Relaxed structures: Fd-3m SrPd2(100) on R-3m NaInS2(10-14)

2 cells of SrPd2(100) on 2 of NaInS2(10-14), with [010] along [1-210]; the film is strained by +0.9% and −2.8% in the plane and +1.4% along its normal. The learned potential PET-MAD placed the film on the substrate, for up to three pairs of terminations. DFT then relaxed up to 6 Å on each side of the interface, with the rest of the substrate held and the rest of the film rigid, and the same atoms of each slab alone.

The interface (14 In, 14 Na, 24 Pd, 28 S and 12 Sr atoms), relaxed in r2SCAN+rVV10:
92
Lattice="7.6152 0 0 0 7.9018 0 0 0 43.2" pbc="T T F"
S 1.908 6.941 6.735
S 5.716 6.941 6.735
Na 0.003 4.764 6.895
Na 3.811 4.764 6.895
S 1.902 2.556 7.034
S 5.71 2.556 7.034
In 0.003 0.693 7.17
In 3.81 0.693 7.17
Na 1.904 6.601 9.644
Na 5.712 6.601 9.644
S 0 0.837 9.706
S 3.808 0.837 9.706
In 1.904 2.686 9.683
In 5.712 2.686 9.683
S 0 4.488 9.774
S 3.808 4.488 9.774
S 1.904 2.686 12.342
S 5.711 2.686 12.342
Na 0 0.563 12.441
Na 3.808 0.563 12.441
In 0 4.514 12.441
In 3.808 4.514 12.441
S 1.904 6.342 12.54
S 5.711 6.342 12.54
S 0 4.521 15.082
S 3.808 4.521 15.082
Na 1.904 2.398 15.181
Na 5.711 2.398 15.181
In 1.904 6.348 15.181
In 5.711 6.348 15.181
S 0 0.275 15.28
S 3.808 0.275 15.28
S 1.904 6.355 17.822
S 5.711 6.355 17.822
In 0 0.281 17.921
In 3.808 0.281 17.921
Na 0 4.232 17.921
Na 3.808 4.232 17.921
S 1.904 2.109 18.019
S 5.711 2.109 18.019
S 0.004 0.272 20.532
S 3.807 0.284 20.542
In 1.889 2.109 20.694
In 5.728 2.083 20.679
Na 1.929 6.036 20.696
Na 5.683 6.068 20.699
S 3.825 3.891 20.794
S 7.595 3.958 20.777
Na 3.729 0.106 23.241
Na 0.059 7.815 23.221
S 1.795 2.085 23.377
S 5.784 2.091 23.436
In 3.848 3.976 23.377
In 7.561 4.09 23.365
S 2.021 5.874 23.559
S 5.615 5.906 23.586
Pd 4.862 1.164 25.603
Pd 2.898 2.932 25.589
Pd 0.902 5.037 25.621
Pd 6.578 6.809 25.649
Sr 0.053 1.951 26.125
Sr 3.763 6.012 26.184
Pd 2.89 0.982 27.511
Pd 0.923 7.004 27.532
Pd 4.736 3.065 27.552
Pd 6.715 4.888 27.575
Sr 5.719 0.048 28.43
Sr 1.911 3.971 28.441
Pd 0.964 1.044 29.443
Pd 2.868 6.932 29.439
Pd 6.672 2.962 29.458
Pd 4.76 4.997 29.456
Sr 3.815 2.008 30.416
Sr 0.009 5.961 30.412
Pd 6.666 1.022 31.419
Pd 0.963 2.993 31.42
Pd 2.858 4.973 31.419
Pd 4.771 6.944 31.42
Sr 1.91 0.036 32.374
Sr 5.718 3.987 32.374
Pd 4.764 1.01 33.427
Pd 2.865 3.01 33.428
Pd 0.957 4.961 33.427
Pd 6.673 6.961 33.428
Sr 0.002 2.007 34.28
Sr 3.81 5.958 34.28
Pd 2.811 1.01 35.339
Pd 4.814 2.998 35.347
Pd 6.618 4.961 35.339
Pd 1.006 6.949 35.347
Sr 5.712 0.033 36.458
Sr 1.904 3.983 36.458

The strained slab of Fd-3m SrPd2(100) alone (24 Pd and 12 Sr atoms), relaxed in r2SCAN+rVV10:
36
Lattice="7.6152 0 0 0 7.9018 0 0 0 24" pbc="T T F"
Pd 4.761 1.021 6.613
Pd 2.861 3.013 6.611
Pd 0.953 4.971 6.612
Pd 6.666 6.961 6.611
Sr 3.802 5.977 6.941
Sr 0.001 2.018 6.952
Pd 2.841 1.022 8.482
Pd 4.779 3.009 8.486
Pd 6.649 4.971 8.481
Pd 0.97 6.96 8.485
Sr 5.714 0.037 9.331
Sr 1.905 3.99 9.33
Pd 0.942 1.033 10.384
Pd 6.685 2.996 10.383
Pd 4.751 4.985 10.387
Pd 2.877 6.945 10.38
Sr 3.809 2.015 11.325
Sr 0.003 5.965 11.327
Pd 6.663 1.026 12.35
Pd 0.96 2.997 12.351
Pd 2.855 4.977 12.35
Pd 4.767 6.948 12.351
Sr 1.906 0.04 13.306
Sr 5.714 3.991 13.306
Pd 4.761 1.014 14.358
Pd 2.862 3.014 14.359
Pd 0.954 4.965 14.358
Pd 6.67 6.965 14.359
Sr 7.614 2.01 15.211
Sr 3.807 5.961 15.211
Pd 2.807 1.013 16.27
Pd 4.81 3.002 16.278
Pd 6.615 4.964 16.27
Pd 1.002 6.953 16.278
Sr 5.708 0.036 17.389
Sr 1.901 3.987 17.389

The interface (14 In, 14 Na, 24 Pd, 28 S and 12 Sr atoms), relaxed in r2SCAN+rVV10:
92
Lattice="7.6152 0 0 0 7.9018 0 0 0 43.2" pbc="T T F"
S 1.908 6.941 6.51
S 5.716 6.941 6.51
Na 0.003 4.764 6.67
Na 3.811 4.764 6.67
S 1.902 2.556 6.808
S 5.71 2.556 6.808
In 0.003 0.693 6.945
In 3.81 0.693 6.945
Na 1.904 6.601 9.418
Na 5.712 6.601 9.418
S 0 0.837 9.48
S 3.808 0.837 9.48
In 1.904 2.686 9.458
In 5.712 2.686 9.458
S 0 4.488 9.549
S 3.808 4.488 9.549
S 1.904 2.686 12.117
S 5.711 2.686 12.117
Na 0 0.563 12.216
Na 3.808 0.563 12.216
In 0 4.514 12.216
In 3.808 4.514 12.216
S 1.904 6.342 12.315
S 5.711 6.342 12.315
S 0 4.521 14.857
S 3.808 4.521 14.857
Na 1.904 2.398 14.956
Na 5.711 2.398 14.956
In 1.904 6.348 14.956
In 5.711 6.348 14.956
S 0 0.275 15.054
S 3.808 0.275 15.054
S 1.904 6.355 17.597
S 5.711 6.355 17.597
In 0 0.281 17.695
In 3.808 0.281 17.695
Na 0 4.232 17.695
Na 3.808 4.232 17.695
S 1.904 2.109 17.794
S 5.711 2.109 17.794
S 0.003 0.276 20.335
S 3.812 0.286 20.298
In 1.883 2.092 20.448
Na 1.955 6.061 20.445
In 5.74 2.101 20.467
S 0.006 3.983 20.541
Na 5.668 6.048 20.478
S 3.797 3.863 20.586
Na 3.821 0.172 22.943
S 5.792 2.099 23.108
In 0.109 4.206 23.101
Na 7.598 7.742 23.147
S 1.708 2.035 23.22
In 3.85 3.915 23.19
S 2.092 5.893 23.251
S 5.496 5.892 23.402
Pd 3.199 2.147 25.067
Pd 6.934 5.57 25.26
Sr 7.45 2.328 25.74
Sr 3.679 6.324 25.796
Pd 4.732 1.477 27.133
Pd 2.913 3.551 27.238
Pd 0.977 5.45 27.234
Pd 6.704 7.446 27.159
Sr 5.739 4.479 28.047
Sr 1.924 0.568 28.072
Pd 4.767 7.441 29.047
Pd 6.682 1.534 29.064
Pd 0.97 3.483 29.085
Pd 2.888 5.491 29.129
Sr 3.855 2.525 30.077
Sr 0.027 6.484 30.069
Pd 0.992 1.551 31.044
Pd 6.704 3.526 31.044
Pd 4.8 5.502 31.044
Pd 2.896 7.477 31.044
Sr 5.743 0.555 32.037
Sr 1.935 4.506 32.037
Pd 2.897 1.55 33.007
Pd 4.817 3.545 33.029
Pd 6.704 5.501 33.007
Pd 1.01 7.495 33.029
Sr 0.008 2.534 34.025
Sr 3.815 6.485 34.025
Pd 4.82 1.578 34.924
Pd 2.9 3.545 34.902
Pd 1.012 5.529 34.924
Pd 6.707 7.496 34.902
Sr 1.9 0.579 36.303
Sr 5.707 4.53 36.303
Pd 0.958 3.538 36.685
Pd 4.765 7.489 36.685

The strained slab of Fd-3m SrPd2(100) alone (24 Pd and 12 Sr atoms), relaxed in r2SCAN+rVV10:
36
Lattice="7.6152 0 0 0 7.9018 0 0 0 25.6" pbc="T T F"
Pd 2.857 1.553 7.16
Pd 6.665 5.505 7.159
Sr 7.598 2.536 7.583
Sr 3.79 6.488 7.583
Pd 4.808 1.556 8.938
Pd 2.911 3.55 8.918
Pd 1 5.506 8.938
Pd 6.719 7.502 8.918
Sr 1.919 0.557 9.841
Sr 5.726 4.508 9.838
Pd 6.725 1.572 10.828
Pd 0.994 3.523 10.828
Pd 2.917 5.523 10.828
Pd 4.802 7.474 10.828
Sr 3.852 2.54 11.819
Sr 0.043 6.489 11.818
Pd 1 1.557 12.802
Pd 6.712 3.532 12.802
Pd 4.808 5.508 12.802
Pd 2.904 7.483 12.802
Sr 5.75 0.561 13.795
Sr 1.943 4.512 13.795
Pd 2.905 1.556 14.765
Pd 4.825 3.55 14.787
Pd 6.712 5.507 14.765
Pd 1.018 7.501 14.787
Sr 0.016 2.54 15.783
Sr 3.823 6.491 15.783
Pd 4.828 1.584 16.682
Pd 2.907 3.551 16.66
Pd 1.02 5.535 16.682
Pd 6.715 7.502 16.66
Sr 1.908 0.585 18.06
Sr 5.715 4.536 18.06
Pd 0.966 3.544 18.442
Pd 4.773 7.495 18.442
